Relaxed point defects in Pr5As2O10Cl (C2/m)

Each is one defect in a periodic cell, named by the atoms that it adds and removes. Nearby atoms may have rearranged, and its site needn't be the most stable one. Unless it was free, the lattice is the bulk crystal's, which may come from another functional.

Pr in place of one O atom (As8Cl4O39Pr21, charge +4, atomic moments summing to 0.6 μB), loosely relaxed in r2SCAN:
72
Lattice="4.1287 -5.7384 -8.1793 4.1287 5.7384 -8.1793 8.4781 0 8.1473" pbc="T T T"
As 9.342 0.153 -13.19
O 7.575 2.55 -11.214
Pr 11.676 -0.003 -10.414
O 9.518 -1.507 -10.211
O 9.836 1.58 -10.206
O 5.877 -1.218 -9.571
Pr 7.816 0.283 -9.519
O 5.768 -4.301 -9.237
O 5.92 1.493 -8.876
O 12.237 -1.441 -8.753
O 5.944 4.299 -8.845
O 12.38 1.397 -8.704
Pr 10.387 -2.806 -8.188
Pr 6.531 -2.579 -8.063
O 8.571 1.445 -7.635
O 8.41 -1.414 -7.411
O 8.127 -4.256 -7.179
Pr 6.722 2.858 -7.159
Pr 13.065 -0.026 -6.975
O 5.183 -1.674 -6.271
O 5.078 1.108 -6.167
O 11.104 -1.525 -6.134
O 11.171 1.542 -6.137
O 5.036 4.549 -6.122
Pr 9.213 0.153 -5.84
Pr 3.008 2.885 -5.825
Pr 2.882 -2.812 -5.606
Pr 7.258 -2.983 -5.338
As 11.524 -2.921 -5.111
As 5.287 -0.244 -5.054
As 11.519 2.845 -4.951
O 13.287 2.733 -4.933
O 7.054 -0.492 -4.8
O 6.975 -5.358 -4.71
Cl 8.178 2.832 -4.516
Cl 14.681 -0.265 -4.425
Cl 2.083 -0.254 -3.952
Cl 8.849 -2.899 -3.321
O 9.646 0.204 -3.301
O 3.313 2.733 -3.256
O 9.643 5.454 -3.274
As 11.398 0.007 -3.221
As 5.071 2.838 -3.155
As 5.163 -2.846 -3.073
Pr 13.526 -2.902 -2.839
Pr 13.711 2.908 -2.422
Pr 7.508 0.034 -2.272
O 11.803 1.347 -2.078
O 11.814 4.415 -2.08
O 11.58 -4.413 -2.04
O 5.463 -1.499 -1.994
O 11.614 -1.335 -2.03
O 5.423 1.547 -1.92
Pr 3.614 -0.007 -1.073
Pr 9.993 2.882 -1.086
Pr 10.077 -2.827 -0.785
O 8.187 -1.334 -0.569
O 8.132 1.482 -0.607
Pr 12.532 5.702 -0.162
Pr 12.531 0.065 -0.14
Pr 6.386 -2.833 0.053
O 4.441 -1.396 0.635
O 10.83 1.487 0.626
O 10.785 4.282 0.627
O 10.957 -4.275 0.881
O 10.789 -1.353 0.903
Pr 8.901 0.134 1.197
O 6.791 1.523 2.001
O 7.113 -1.534 2.077
Pr 5.08 -0.195 2.414
O 9.156 2.578 2.809
As 7.258 0 4.952

Pr in place of one O atom (As8Cl4O39Pr21, charge -2, atomic moments summing to 0.6 μB), loosely relaxed in r2SCAN:
72
Lattice="4.1287 -5.7384 -8.1793 4.1287 5.7384 -8.1793 8.4781 0 8.1473" pbc="T T T"
Cl 6.354 0.092 -12.556
O 7.57 -2.618 -11.356
Pr 11.61 0.014 -10.324
O 9.592 1.566 -10.102
O 9.714 -1.579 -10.009
O 5.981 1.26 -9.358
Pr 7.874 -0.182 -9.346
O 6.043 4.186 -9.257
O 6.191 -4.334 -9.124
O 5.944 -1.481 -8.956
O 12.294 -1.457 -8.677
O 12.164 1.416 -8.681
Pr 10.468 -2.911 -8.065
Pr 10.381 2.874 -8.128
Pr 6.563 2.585 -7.695
O 8.504 1.314 -7.565
O 8.55 -1.454 -7.477
Pr 6.665 -2.983 -7.225
O 4.616 -3.94 -7.023
O 8.178 4.295 -7.004
Pr 13.018 -0.054 -6.926
O 4.823 3.995 -6.666
O 5.008 1.255 -6.323
O 5.038 -1.342 -6.102
O 11.048 1.524 -6.054
O 11.085 -1.56 -6.026
Pr 3.037 -2.987 -5.894
Pr 9.147 -0.038 -5.764
Pr 3.001 2.829 -5.819
O 13.256 2.923 -5.229
Pr 6.499 4.081 -5.19
O 13.35 -2.673 -5.009
As 5.251 0.037 -5.007
As 11.503 2.892 -5.008
As 11.604 -2.871 -4.919
As 6.38 -4.788 -4.798
O 7.006 0.178 -4.807
Cl 8.607 -2.482 -3.788
Cl 8.546 3.063 -3.593
O 3.52 -2.962 -3.458
As 5.306 -3.039 -3.324
As 11.472 0.062 -3.217
O 9.736 0.239 -3.247
O 9.674 -5.474 -3.046
As 5.163 2.858 -3.031
Pr 13.781 2.828 -2.754
Pr 13.783 -2.914 -2.47
Pr 7.455 -0.093 -2.281
O 11.919 -4.433 -2.051
O 11.754 -1.339 -2.105
O 11.738 4.362 -2.087
O 11.843 1.359 -2.026
O 5.448 1.522 -1.946
O 5.65 -1.279 -1.472
Pr 9.997 -2.976 -1.09
Pr 10.008 2.812 -1.002
Pr 3.789 -0.102 -0.928
O 8.267 -1.494 -0.595
O 8.148 1.348 -0.6
Pr 12.576 -0.117 -0.092
Pr 12.586 5.677 -0.014
O 10.569 -4.421 0.593
O 10.817 -1.508 0.606
O 10.766 1.37 0.687
O 10.681 4.229 0.702
O 4.548 1.38 0.765
Pr 8.943 -0.117 1.118
O 6.941 -1.507 2.047
O 7.194 1.531 2.088
Pr 5.18 0.156 2.534
Cl 10.447 0.117 3.875
As 7.297 0.005 5.013

Pr in place of one O atom (As8Cl4O39Pr21, charge -4, atomic moments summing to 0.5 μB), loosely relaxed in r2SCAN:
72
Lattice="4.1287 -5.7384 -8.1793 4.1287 5.7384 -8.1793 8.4781 0 8.1473" pbc="T T T"
Pr 8.276 0.004 -16.278
O 7.556 -2.521 -10.694
Pr 11.586 0.019 -10.297
O 9.56 1.578 -10.13
O 9.892 -1.216 -9.587
O 5.934 1.248 -9.436
Pr 7.863 -0.324 -9.338
O 6.059 -4.382 -8.97
O 5.821 -1.505 -8.795
O 12.188 1.516 -8.697
O 12.43 -1.385 -8.629
Pr 10.445 -2.818 -8.11
Pr 6.647 2.677 -7.886
O 8.505 1.304 -7.58
O 8.417 -1.51 -7.323
O 8.332 4.28 -7.183
Pr 6.613 -3.031 -7.093
Pr 13.033 0.09 -6.944
O 4.903 3.914 -6.836
O 4.604 -4.034 -6.692
O 5.117 1.315 -6.356
O 5.012 -1.274 -6.112
O 10.974 1.544 -6.105
O 11.18 -1.542 -6.009
Pr 9.127 -0.034 -5.791
Pr 3.038 2.923 -5.777
O 13.274 2.65 -5.33
As 11.534 2.856 -5.063
Pr 6.456 3.54 -5.121
As 5.253 0.124 -4.998
As 11.58 -2.908 -4.91
O 13.343 -2.931 -4.916
As 6.409 -5.178 -4.843
O 7.025 0.322 -4.787
Cl 14.732 -0.187 -4.348
Cl 8.444 -2.493 -3.857
O 3.481 -3.241 -3.603
Cl 8.758 3.175 -3.614
As 5.268 -3.264 -3.476
O 9.704 0.174 -3.272
As 11.446 0.11 -3.237
As 4.981 2.717 -3.202
O 9.73 -5.414 -3.09
Pr 13.761 2.791 -2.827
Pr 13.757 -2.874 -2.374
Pr 7.411 0.009 -2.304
O 11.779 -1.289 -2.152
O 11.757 4.39 -2.054
O 11.925 -4.403 -2.027
O 11.769 1.401 -2.027
O 5.49 1.554 -1.864
O 5.616 -1.294 -1.659
O 2.046 -1.533 -1.306
Pr 9.95 -2.903 -1.171
Pr 3.837 0.011 -0.979
Pr 10.05 2.928 -0.933
O 8.215 -1.404 -0.632
O 8.181 1.435 -0.614
Pr 12.598 -0.013 -0.088
Pr 6.208 -2.812 -0.033
O 10.619 -4.31 0.514
O 10.776 -1.405 0.49
O 10.786 1.459 0.747
O 4.535 1.405 0.792
O 10.719 4.347 0.797
Pr 8.923 -0.005 1.07
O 7.031 -1.511 2.032
O 7.124 1.507 2.102
Pr 11.461 -2.824 2.183
Pr 5.126 0.1 2.513
Cl 10.49 -0.164 3.765
As 7.337 0.031 5.024

Pr in place of one Cl atom (As8Cl3O40Pr21, charge +2, atomic moments summing to 1.1 μB), loosely relaxed in r2SCAN:
72
Lattice="4.1287 -5.7384 -8.1793 4.1287 5.7384 -8.1793 8.4781 0 8.1473" pbc="T T T"
As 9.317 -0.033 -13.258
O 11.08 0.012 -13.148
O 7.436 -2.368 -11.454
O 7.384 2.171 -11.524
Pr 11.607 -0.007 -10.643
Pr 5.313 -2.891 -10.427
O 9.655 -1.492 -10.171
O 9.634 1.439 -10.192
Pr 7.835 -0.043 -9.105
O 12.261 1.441 -8.959
O 12.269 -1.399 -8.919
O 6.041 4.279 -8.863
O 6.054 -4.299 -8.796
O 5.966 1.454 -8.836
O 5.96 -1.499 -8.719
Pr 10.437 -2.847 -8.172
Pr 10.409 2.849 -8.212
Pr 4.124 0.011 -8.134
O 8.575 1.404 -7.464
O 8.585 -1.439 -7.426
Pr 13.01 0.052 -7.277
Pr 6.746 2.858 -7.08
Pr 6.754 -2.895 -6.983
O 4.864 -4.414 -6.195
O 11.214 -1.438 -6.192
O 11.181 1.489 -6.217
O 4.933 4.373 -6.236
O 4.873 -1.335 -6.106
O 4.909 1.336 -6.146
Pr 2.968 2.849 -5.85
Pr 9.235 0.007 -5.743
As 11.663 -2.664 -4.993
As 5.225 0.009 -4.966
O 6.994 -0.014 -4.971
As 11.623 2.726 -5.02
O 13.463 -2.187 -4.858
O 13.411 2.325 -4.944
Cl 8.357 -2.862 -4.106
Pr 14.662 0.002 -4.126
Cl 8.366 2.878 -4.095
As 5.052 -3.077 -3.214
O 9.765 -0.006 -3.237
As 5.1 3.001 -3.187
As 11.528 0.037 -3.128
Pr 7.423 0.02 -2.477
Pr 13.754 2.901 -2.365
O 11.854 -4.395 -2.098
O 5.224 -1.682 -2.101
O 5.327 1.613 -2.067
O 11.808 4.411 -2.063
O 11.853 -1.319 -2.01
O 11.787 1.372 -1.974
Pr 9.966 -2.84 -1.222
Pr 9.972 2.883 -1.126
Pr 3.749 -0.002 -0.963
O 8.047 -1.408 -0.813
O 8.082 1.423 -0.793
O 10.757 -4.233 0.517
O 10.672 -1.436 0.579
O 10.752 4.295 0.63
O 10.679 1.467 0.658
O 4.51 -1.417 0.771
O 4.543 1.406 0.792
Pr 8.848 0.001 0.94
O 7.27 -1.619 2.044
O 7.362 1.679 2.075
Pr 11.403 -2.825 2.228
Pr 5.17 -0.018 2.459
Cl 10.521 -0.108 4.013
As 7.362 0.002 4.941
O 5.593 0.032 4.954
Pr 8.465 0 8.106

Pr in place of one Cl atom (As8Cl3O40Pr21, charge +4), loosely relaxed in r2SCAN:
72
Lattice="4.1287 -5.7384 -8.1793 4.1287 5.7384 -8.1793 8.4781 0 8.1473" pbc="T T T"
As 9.309 0 -13.222
O 11.066 -0.003 -13.135
O 7.407 -2.259 -11.546
O 7.399 2.226 -11.535
Pr 11.606 -0.002 -10.615
Pr 5.308 -3.06 -10.507
Pr 5.309 3.063 -10.497
O 9.658 -1.481 -10.188
O 9.666 1.481 -10.191
O 5.995 -1.415 -9.069
Pr 7.949 0.007 -9.104
O 5.993 1.43 -9.04
O 12.279 -1.423 -8.907
O 12.279 1.423 -8.907
O 6.036 -4.295 -8.794
O 6.034 4.303 -8.789
Pr 10.432 -2.842 -8.187
Pr 16.687 0.002 -8.203
Pr 10.432 2.844 -8.185
O 8.551 -1.414 -7.427
O 8.554 1.42 -7.423
Pr 13 0.002 -7.221
Pr 6.744 -2.872 -7.058
Pr 6.743 2.875 -7.051
O 4.864 -4.394 -6.179
O 11.154 -1.442 -6.174
O 4.926 -1.334 -6.238
O 4.92 1.334 -6.231
O 11.155 1.441 -6.175
O 4.859 4.395 -6.18
Pr 9.191 0.001 -5.693
As 11.694 -2.637 -5.014
As 5.197 -0.002 -5.042
As 11.7 2.632 -5.013
O 13.536 -1.876 -4.851
O 6.953 0.005 -4.943
O 13.537 1.872 -4.861
Cl 8.438 -2.867 -4.168
Cl 8.449 2.874 -4.165
Pr 14.416 0.002 -3.686
As 5.059 -3.032 -3.204
As 11.41 0.001 -3.165
As 5.068 3.029 -3.206
O 9.678 0.002 -3.128
Pr 7.327 0.002 -2.454
O 11.799 -4.411 -2.052
O 5.222 -1.645 -2.078
O 11.9 -1.344 -2.095
O 11.907 1.343 -2.094
O 5.235 1.639 -2.081
O 11.798 4.415 -2.055
Pr 9.958 -2.866 -1.176
Pr 9.958 2.867 -1.177
Pr 3.771 0 -0.92
O 8.039 -1.42 -0.808
O 8.041 1.42 -0.808
Pr 12.611 0.002 -0.063
O 10.749 -4.269 0.624
O 10.699 -1.446 0.582
O 10.698 1.445 0.581
O 10.748 4.272 0.623
O 4.535 -1.418 0.811
O 4.533 1.422 0.811
Pr 8.856 -0.001 0.903
O 7.456 -1.721 2.069
O 7.453 1.718 2.065
Pr 11.437 -2.831 2.247
Pr 11.436 2.834 2.244
Pr 5.136 0.002 2.494
Cl 10.494 -0.035 4.112
O 5.567 0.006 4.98
As 7.324 0.004 4.957

Pr in place of one Cl atom (As8Cl3O40Pr21, charge -2, atomic moments summing to 1.1 μB), loosely relaxed in r2SCAN:
72
Lattice="4.1287 -5.7384 -8.1793 4.1287 5.7384 -8.1793 8.4781 0 8.1473" pbc="T T T"
As 9.256 0.15 -13.336
O 10.961 0.242 -13.067
O 7.388 -2.472 -11.779
Pr 6.539 -0.051 -11.686
O 7.543 2.233 -11.375
Pr 11.653 0.053 -10.633
Pr 5.341 3.02 -10.408
O 9.467 -1.359 -10.305
O 9.785 1.557 -10.075
O 6.317 -1.21 -9.519
O 6.027 -4.329 -9.16
O 12.206 -1.471 -9.052
Pr 8.103 0.245 -8.888
O 12.363 1.421 -8.881
O 6.168 1.526 -8.737
O 5.947 4.372 -8.724
Pr 10.304 -2.812 -8.217
Pr 6.546 -2.747 -7.512
O 8.495 -1.362 -7.32
Pr 13.048 -0.145 -7.297
O 8.718 1.529 -7.113
Pr 6.739 2.931 -6.95
O 4.943 -4.318 -6.393
O 11.228 -1.543 -6.238
O 5.02 -1.25 -6.238
O 4.792 1.38 -6.237
O 4.887 4.479 -6.2
O 11.395 1.331 -6.129
Pr 3.014 -2.795 -5.933
Pr 9.299 0.019 -5.433
As 11.548 -2.866 -5.077
As 5.201 0.084 -5.05
O 6.937 0.257 -4.952
O 13.754 1.84 -4.624
As 11.922 1.736 -4.47
Cl 8.2 3.35 -4.309
Cl 2.111 -0.439 -3.947
Cl 8.475 -2.497 -3.827
As 11.972 -0.49 -3.384
As 5.045 3.048 -3.301
As 5.171 -3.024 -3.154
O 9.282 0.835 -3.182
Pr 13.586 -2.984 -2.519
Pr 7.365 0.049 -2.405
O 11.772 4.428 -2.265
O 5.288 -1.585 -2.151
O 11.672 -4.43 -2.135
O 5.246 1.705 -2.136
O 12.124 1.574 -1.878
Pr 9.937 2.566 -1.475
Pr 3.704 -0.022 -1.089
Pr 10.057 -2.79 -1
O 8.124 -1.37 -0.727
O 7.908 1.461 -0.675
O 12.499 -2.363 -0.53
Pr 12.504 -5.659 -0.171
Pr 12.567 0.009 -0.178
Pr 6.448 -2.77 0.307
O 10.649 1.368 0.436
O 10.79 4.235 0.358
O 4.397 -1.413 0.634
O 4.283 1.479 0.603
O 10.693 -4.323 0.725
O 10.451 -1.389 0.883
Pr 8.67 0.099 1.098
O 6.933 -1.249 1.917
O 6.815 1.633 1.962
Pr 11.335 2.862 2.056
Pr 5.048 0.02 2.331
O 9.16 2.516 2.934
As 7.305 0.031 4.797
O 5.547 0.112 4.776

Pr in place of one Cl atom (As8Cl3O40Pr21, charge +3, atomic moments summing to 0.5 μB), loosely relaxed in r2SCAN:
72
Lattice="4.1287 -5.7384 -8.1793 4.1287 5.7384 -8.1793 8.4781 0 8.1473" pbc="T T T"
As 9.338 0.011 -13.264
O 11.096 0.008 -13.178
O 7.375 -2.157 -11.514
O 7.359 2.022 -11.45
Pr 11.617 -0.002 -10.657
Pr 5.297 -2.893 -10.422
Pr 5.3 2.938 -10.433
O 9.648 -1.444 -10.186
O 9.679 1.443 -10.184
Pr 7.844 0.025 -9.102
O 12.279 -1.412 -8.946
O 12.279 1.426 -8.948
O 6.057 -4.291 -8.827
O 5.968 -1.467 -8.776
O 5.963 1.492 -8.755
O 6.046 4.298 -8.797
Pr 10.422 -2.822 -8.196
Pr 10.422 2.833 -8.194
Pr 4.132 0.012 -8.136
O 8.567 -1.41 -7.439
O 8.565 1.428 -7.437
Pr 13.004 0.023 -7.283
Pr 6.754 -2.875 -7.019
Pr 6.747 2.885 -6.996
O 4.883 -4.382 -6.212
O 11.194 -1.445 -6.2
O 11.168 1.444 -6.204
O 4.872 4.404 -6.207
O 4.898 -1.321 -6.121
O 4.862 1.348 -6.121
Pr 9.229 0 -5.727
As 11.668 -2.665 -5.014
As 5.213 0.017 -4.959
O 6.98 0.062 -4.975
As 11.7 2.642 -5.022
O 13.471 -2.147 -4.874
O 13.484 2.031 -4.936
Cl 8.32 -2.824 -4.126
Pr 14.664 0.002 -4.126
Cl 8.404 2.915 -4.082
As 5.015 -3.097 -3.185
O 9.753 0.015 -3.207
As 5.049 3.076 -3.197
As 11.511 0.016 -3.121
Pr 7.398 0.011 -2.488
O 11.854 -4.387 -2.081
O 5.181 -1.703 -2.082
O 5.214 1.681 -2.089
O 11.82 4.42 -2.087
O 11.843 -1.333 -2.001
O 11.844 1.359 -1.994
Pr 9.97 -2.852 -1.207
Pr 9.964 2.86 -1.19
Pr 3.756 -0.005 -0.948
O 8.039 -1.414 -0.829
O 8.043 1.423 -0.823
Pr 12.586 -5.725 -0.069
O 10.756 -4.246 0.549
O 10.674 -1.444 0.595
O 10.662 1.446 0.62
O 10.751 4.269 0.57
O 4.548 -1.411 0.801
O 4.545 1.42 0.795
Pr 8.835 -0.008 0.91
O 7.404 -1.7 2.057
O 7.381 1.681 2.055
Pr 11.421 -2.807 2.23
Pr 11.422 2.842 2.216
Pr 5.193 0.009 2.464
Cl 10.533 -0.374 4.061
As 7.377 0.024 4.933
O 5.609 0.064 4.948

Pr in place of one Cl atom (As8Cl3O40Pr21, charge +1, atomic moments summing to 0.6 μB), loosely relaxed in r2SCAN:
72
Lattice="4.1287 -5.7384 -8.1793 4.1287 5.7384 -8.1793 8.4781 0 8.1473" pbc="T T T"
As 9.3 0.001 -13.255
O 11.07 0.001 -13.132
O 7.44 -2.455 -11.496
O 7.438 2.428 -11.494
Pr 11.584 -0.001 -10.635
Pr 5.298 -2.885 -10.475
Pr 5.297 2.894 -10.482
O 9.628 -1.485 -10.186
O 9.634 1.484 -10.186
Pr 7.823 0.002 -9.13
O 12.262 -1.427 -8.945
O 12.261 1.429 -8.947
O 6.051 -4.291 -8.833
O 5.96 -1.478 -8.755
O 5.96 1.483 -8.758
O 6.05 4.294 -8.834
Pr 10.424 -2.846 -8.192
Pr 10.423 2.847 -8.191
Pr 4.119 0.002 -8.132
O 8.583 -1.427 -7.437
O 8.581 1.43 -7.437
Pr 13.023 0.004 -7.252
Pr 6.741 -2.878 -7.035
Pr 6.739 2.881 -7.036
O 4.912 -4.391 -6.222
O 11.215 -1.485 -6.195
O 11.211 1.482 -6.2
O 4.912 4.395 -6.225
O 4.893 -1.331 -6.117
O 4.891 1.337 -6.118
Pr 9.259 0.001 -5.749
As 11.621 -2.743 -5
As 5.233 0.003 -4.961
O 7.005 0.005 -4.972
As 11.624 2.736 -5.002
O 13.409 -2.442 -4.888
O 13.409 2.42 -4.898
Cl 8.357 -2.863 -4.107
Pr 14.664 0.002 -4.127
Cl 8.364 2.877 -4.1
O 9.778 0.005 -3.253
As 5.095 -2.998 -3.203
As 5.099 2.994 -3.204
As 11.549 0.003 -3.131
Pr 7.431 0.001 -2.473
O 11.831 -4.401 -2.087
O 5.333 -1.613 -2.076
O 5.344 1.61 -2.077
O 11.825 4.407 -2.089
O 11.806 -1.343 -1.984
O 11.808 1.348 -1.983
Pr 9.977 -2.86 -1.172
Pr 9.977 2.86 -1.172
Pr 3.747 0.002 -0.983
O 8.077 -1.41 -0.792
O 8.079 1.41 -0.79
O 10.758 -4.258 0.55
O 10.671 -1.447 0.618
O 10.67 1.448 0.623
O 10.758 4.261 0.55
O 4.512 -1.408 0.768
O 4.513 1.411 0.769
Pr 8.848 -0.002 0.963
O 7.254 -1.616 2.053
O 7.252 1.612 2.05
Pr 11.419 -2.842 2.272
Pr 11.421 2.849 2.272
Pr 5.161 0.001 2.451
Cl 10.522 -0.051 4.011
As 7.354 0.005 4.937
O 5.581 0.01 4.954
Pr 8.47 0.003 8.105

Pr in place of one Cl atom (As8Cl3O40Pr21, charge -1, atomic moments summing to 0.4 μB), loosely relaxed in r2SCAN:
72
Lattice="4.1287 -5.7384 -8.1793 4.1287 5.7384 -8.1793 8.4781 0 8.1473" pbc="T T T"
As 9.356 -0.023 -13.174
O 11.119 -0.056 -13.095
Pr 11.672 -0.006 -10.607
O 9.769 1.596 -10.355
O 9.736 -1.587 -10.327
Pr 8.063 0.038 -9.431
O 6.227 -1.44 -9.315
O 6.214 1.443 -9.302
O 12.331 -1.428 -8.913
O 12.331 1.421 -8.904
O 5.97 4.351 -8.863
O 6.013 -4.354 -8.802
Pr 16.68 -0.021 -8.174
O 8.578 -1.398 -7.655
O 8.582 1.465 -7.629
Pr 6.742 -2.795 -7.267
Pr 6.688 2.81 -7.301
Pr 13.038 0.006 -7.2
O 4.919 -1.334 -6.324
O 4.873 1.336 -6.318
O 4.935 -4.392 -6.156
O 11.17 -1.419 -6.209
O 11.16 1.483 -6.237
O 4.923 4.381 -6.181
Pr 9.133 0.01 -5.983
Pr 2.972 -2.969 -5.764
Pr 2.933 2.949 -5.777
As 5.206 0.011 -5.134
O 6.958 0.104 -5.051
As 11.544 -2.632 -4.945
O 13.358 -2.22 -4.792
O 13.417 1.759 -4.695
As 11.546 2.126 -4.618
Cl 8.372 -2.732 -4.468
Cl 8.502 2.799 -3.852
As 10.685 -0.001 -3.52
O 3.48 -2.823 -3.326
As 5.263 -2.763 -3.256
O 3.467 2.768 -3.326
As 5.244 2.791 -3.279
Pr 13.545 -0.069 -3.004
Pr 13.794 3.175 -2.494
Pr 13.791 -3.199 -2.439
Pr 7.611 0.047 -2.449
O 11.774 -4.482 -2.055
O 5.558 1.492 -2.093
O 11.696 4.422 -2.064
O 5.54 -1.469 -2.047
O 10.01 0.257 -1.874
O 12.222 1.641 -1.842
O 12.16 -1.676 -1.738
Pr 10.099 -2.781 -1.105
Pr 10.058 2.714 -1.132
Pr 3.792 0.003 -1.046
O 8.145 -1.464 -0.816
O 8.006 1.42 -0.658
Pr 12.252 0.009 -0.025
Pr 6.354 2.892 -0.034
Pr 6.366 -2.751 0.072
O 10.782 -4.274 0.644
O 4.487 1.462 0.63
O 10.767 4.277 0.634
O 4.33 -1.411 0.68
O 10.61 -1.488 0.829
O 10.623 1.474 0.805
Pr 8.715 -0.029 1.025
O 6.917 -1.252 1.776
O 7.234 1.725 2.094
Pr 5.144 0.049 2.356
Cl 10.404 -0.055 3.995
O 5.55 0.113 4.835
As 7.302 -0.024 4.917

As in place of one O atom (As9Cl4O39Pr20, charge +1), loosely relaxed in r2SCAN:
72
Lattice="4.1287 -5.7384 -8.1793 4.1287 5.7384 -8.1793 8.4781 0 8.1473" pbc="T T T"
As 9.5 -0.618 -12.9
Cl 6.317 -0.064 -12.052
Pr 11.692 -0.058 -10.582
O 9.618 1.456 -10.294
O 9.681 -1.626 -10.159
Pr 7.842 0.064 -9.294
O 12.317 -1.386 -8.857
O 6.009 -1.348 -8.916
O 12.296 1.427 -8.904
O 5.98 1.519 -8.893
O 5.964 4.365 -8.912
O 5.903 -4.205 -8.742
O 8.704 -1.284 -7.56
O 8.572 1.506 -7.541
Pr 6.872 -2.602 -7.204
Pr 6.742 2.959 -7.181
Pr 13.026 0.056 -7.113
O 4.846 4.441 -6.272
O 11.226 -1.49 -6.168
O 4.793 -1.234 -6.191
O 4.976 1.415 -6.187
O 11.187 1.606 -6.205
Pr 9.286 0.093 -5.815
Pr 2.921 2.867 -5.767
As 5.229 -4.068 -5.347
O 7.031 -0.219 -5.114
As 11.54 -2.816 -4.992
As 5.275 0.058 -5.043
As 11.445 2.931 -5.017
O 13.31 -2.817 -4.945
O 13.206 2.848 -4.913
O 7.134 5.007 -4.925
Cl 8.368 -3.189 -3.983
Cl 8.419 2.47 -3.894
O 9.761 -0.265 -3.273
As 5.011 -3.03 -3.221
O 3.333 -2.702 -3.178
As 11.512 -0.032 -3.245
O 3.422 2.655 -3.108
As 5.189 2.778 -3.138
Pr 7.528 -0.004 -2.495
Pr 13.784 -2.823 -2.414
O 5.656 -1.668 -2.389
Pr 13.724 2.888 -2.415
O 11.783 -4.404 -2.104
O 11.905 -1.324 -2.065
O 11.759 1.341 -2.093
O 5.584 1.446 -1.984
O 11.836 4.421 -2.02
Pr 9.997 -2.814 -1.187
Pr 3.638 0.146 -1.108
Pr 10.014 2.895 -1.101
O 8.112 -1.392 -0.749
O 8.184 1.429 -0.732
Pr 12.532 -5.725 -0.077
Pr 6.329 -2.835 -0.054
Pr 12.592 0.075 -0.063
Pr 6.354 2.88 -0.009
O 10.679 -1.353 0.527
O 4.495 -1.318 0.51
O 10.768 -4.187 0.675
O 4.423 1.499 0.679
O 10.751 1.516 0.663
O 10.719 4.329 0.692
Pr 8.844 0.07 1.002
O 7.047 -1.484 1.968
O 7.077 1.569 2.038
Pr 11.191 -2.621 2.339
Pr 5.089 0.035 2.339
Cl 10.497 0.015 3.78
O 5.61 -0.183 4.889
As 7.364 -0.031 4.932

As in place of one O atom (As9Cl4O39Pr20, charge +3), loosely relaxed in r2SCAN:
72
Lattice="4.1287 -5.7384 -8.1793 4.1287 5.7384 -8.1793 8.4781 0 8.1473" pbc="T T T"
As 9.373 0.049 -13.141
Cl 6.146 -0.056 -12.134
Pr 11.669 -0.016 -10.496
O 9.716 -1.579 -10.257
O 9.695 1.514 -10.223
Pr 7.876 -0.12 -9.581
O 6.13 3.989 -9.23
O 6.044 -4.342 -8.908
O 5.988 -1.357 -8.931
O 12.321 -1.387 -8.783
O 12.277 1.444 -8.779
As 6.214 2.328 -8.459
O 7.866 1.668 -7.929
O 8.618 -1.288 -7.651
Pr 6.761 -2.828 -7.202
Pr 13.054 0.066 -7.034
O 5.045 -4.414 -6.195
O 5.015 -1.319 -6.19
O 10.815 1.531 -6.24
O 11.221 -1.551 -6.107
O 4.909 4.412 -6.084
O 4.821 1.32 -6.045
Pr 3.039 -2.902 -5.893
Pr 6.902 3.032 -5.893
Pr 9.219 -0.179 -5.757
Pr 2.922 2.861 -5.771
O 13.256 2.482 -5.456
As 11.516 2.795 -5.169
As 11.564 -2.915 -4.98
As 5.264 -0.016 -4.972
O 7.039 0.396 -4.985
O 13.33 -2.906 -4.915
O 7.01 5.459 -4.86
Cl 8.251 -2.75 -4.479
Cl 8.655 2.968 -3.686
O 3.4 -3.057 -3.354
O 9.716 -0.092 -3.271
As 5.155 -2.893 -3.212
As 11.486 -0.005 -3.233
As 5.206 2.79 -3.155
O 3.458 2.864 -3.233
O 9.721 -5.469 -3.14
Pr 13.637 2.863 -2.961
Pr 13.793 -2.857 -2.444
Pr 7.496 0.009 -2.405
O 11.932 -4.4 -2.052
O 11.832 -1.339 -2.088
O 11.869 1.337 -2.061
O 11.833 4.412 -2.107
O 5.415 -1.556 -2.007
O 5.507 1.491 -1.986
Pr 10.018 -2.929 -1.162
Pr 10.049 2.885 -1.037
Pr 3.77 -0.049 -0.945
O 8.117 -1.454 -0.749
O 8.174 1.396 -0.718
Pr 6.266 -2.812 -0.086
Pr 12.613 5.696 -0.055
Pr 12.492 -0.046 -0.015
Pr 6.376 2.874 0.013
O 10.871 -4.331 0.567
O 10.785 -1.491 0.57
O 4.488 1.441 0.719
O 10.734 1.431 0.676
O 10.767 4.308 0.706
O 4.363 -1.428 0.954
Pr 8.885 -0.04 1.026
O 7.063 -1.54 1.975
O 7.15 1.53 1.982
Pr 5.17 0.129 2.468
Cl 10.443 -0.349 3.78
As 7.354 0.061 4.964
